Relaxed surfaces of TiAl2 (Cmmm)

Miller indices refer to the conventional cell with roughly a = 12.1 Å, b = 3.9 Å, c = 4.0 Å. A slab's termination, or an adsorbate's site, needn't be the most stable one. Unless it was free, the lattice is the bulk crystal's, which may come from another functional.

A (311) slab (20 Al and 10 Ti atoms), relaxed in r2SCAN:
30
Lattice="5.5891 0 0 -1.4833 7.35 0 0 0 24.0222" pbc="T T F"
Al 0.088 1.687 7.269
Al 4.216 4.13 7.258
Al 1.404 4.167 7.255
Al 2.732 6.649 7.36
Ti -0.035 6.547 7.496
Ti 2.827 1.759 7.586
Al 2.908 0.047 9.694
Al 1.435 2.594 9.696
Al 4.271 2.588 9.677
Ti 2.839 4.933 9.685
Al 0.043 5.047 9.736
Ti 0.103 0.207 9.77
Ti 0.093 3.341 11.934
Al 1.541 0.978 12.011
Al 4.335 0.978 12.011
Al 4.286 5.822 11.972
Al 2.901 3.483 12.051
Ti 1.505 5.964 12.088
Ti 2.979 1.748 14.252
Al 0.173 1.909 14.328
Al 1.555 4.258 14.286
Ti 4.348 4.372 14.337
Al 0.163 6.711 14.326
Al 2.916 6.718 14.345
Ti 0.255 0.197 16.436
Ti 1.633 2.758 16.526
Al 4.455 2.656 16.662
Al 2.993 0.268 16.753
Al 0.194 5.138 16.768
Al 2.971 5.176 16.764

A (100) slab (12 Al and 6 Ti atoms), relaxed in r2SCAN:
18
Lattice="3.9113 0 0 0 3.9924 0 0 0 30.943" pbc="T T F"
Al 0 1.996 7.335
Ti 1.956 0 7.596
Al 0 0 9.422
Al 1.956 1.996 9.415
Ti 1.956 0 11.328
Al 0 1.996 11.51
Al 1.956 1.996 13.391
Ti 0 0 13.579
Al 1.956 0 15.471
Al 0 1.996 15.471
Ti 0 0 17.364
Al 1.956 1.996 17.552
Al 0 1.996 19.433
Ti 1.956 0 19.615
Al 0 0 21.521
Al 1.956 1.996 21.528
Ti 1.956 0 23.347
Al 0 1.996 23.608

A (511) slab (24 Al and 12 Ti atoms), relaxed in r2SCAN with the first 15 atoms held:
36
Lattice="5.5891 0 0 1.2538 9.2329 0 0 0 25.1476" pbc="T T F"
Al 2.795 7.898 10.489
Al 5.589 7.898 10.489
Ti 5.704 0.957 11.004
Al 2.909 1.084 11.151
Al 4.278 3.365 11.654
Ti 1.483 3.492 11.801
Al 2.852 5.784 12.316
Al 5.646 5.784 12.316
Ti 4.22 8.076 12.832
Al 1.426 8.203 12.979
Al 1.541 1.251 13.481
Ti 4.335 1.378 13.628
Al 2.909 3.67 14.143
Al 5.704 3.67 14.143
Ti 1.483 5.962 14.659
Al 2.678 5.324 7.518
Ti 5.474 5.205 7.55
Al 4.188 7.633 7.922
Ti 1.345 7.627 8.24
Al 1.519 0.747 8.497
Al 4.287 0.793 8.489
Ti 2.875 3.086 9.205
Al 5.675 3.123 9.259
Al 1.415 5.434 9.858
Ti 4.225 5.579 9.954
Al 4.261 6.111 14.781
Al 5.649 8.398 15.297
Ti 2.867 8.54 15.433
Al 5.732 1.559 16.098
Al 2.954 1.6 16.151
Ti 4.333 3.926 16.398
Al 1.492 3.902 16.707
Ti 5.71 6.305 17.104
Al 2.945 6.206 17.255
Al 1.459 8.492 17.725
Al 4.361 8.544 17.745

A (010) slab (24 Al and 12 Ti atoms), relaxed in r2SCAN:
36
Lattice="3.9924 0 0 0 12.0762 0 0 0 24.4782" pbc="T T F"
Al 0 0 7.288
Al 1.996 2.054 7.34
Al 1.996 6.038 7.267
Al 1.996 10.022 7.34
Ti 0 4.031 7.42
Ti 0 8.045 7.42
Al 1.996 0 9.235
Ti 0 1.898 9.326
Al 1.996 3.962 9.285
Al 0 6.038 9.274
Al 1.996 8.114 9.285
Ti 0 10.178 9.326
Al 1.996 6.038 11.24
Al 0 0 11.27
Al 1.996 2.078 11.267
Ti 0 4.145 11.251
Ti 0 7.931 11.251
Al 1.996 9.998 11.267
Al 1.996 0 13.238
Ti 0 1.893 13.227
Al 1.996 3.96 13.211
Al 0 6.038 13.208
Al 1.996 8.116 13.211
Ti 0 10.183 13.227
Al 0 0 15.205
Al 1.996 2.076 15.193
Ti 0 4.14 15.153
Al 1.996 6.038 15.243
Ti 0 7.936 15.153
Al 1.996 10 15.193
Ti 0 2.007 17.058
Al 1.996 3.984 17.138
Al 1.996 8.093 17.138
Ti 0 10.07 17.058
Al 1.996 0 17.211
Al 0 6.038 17.19
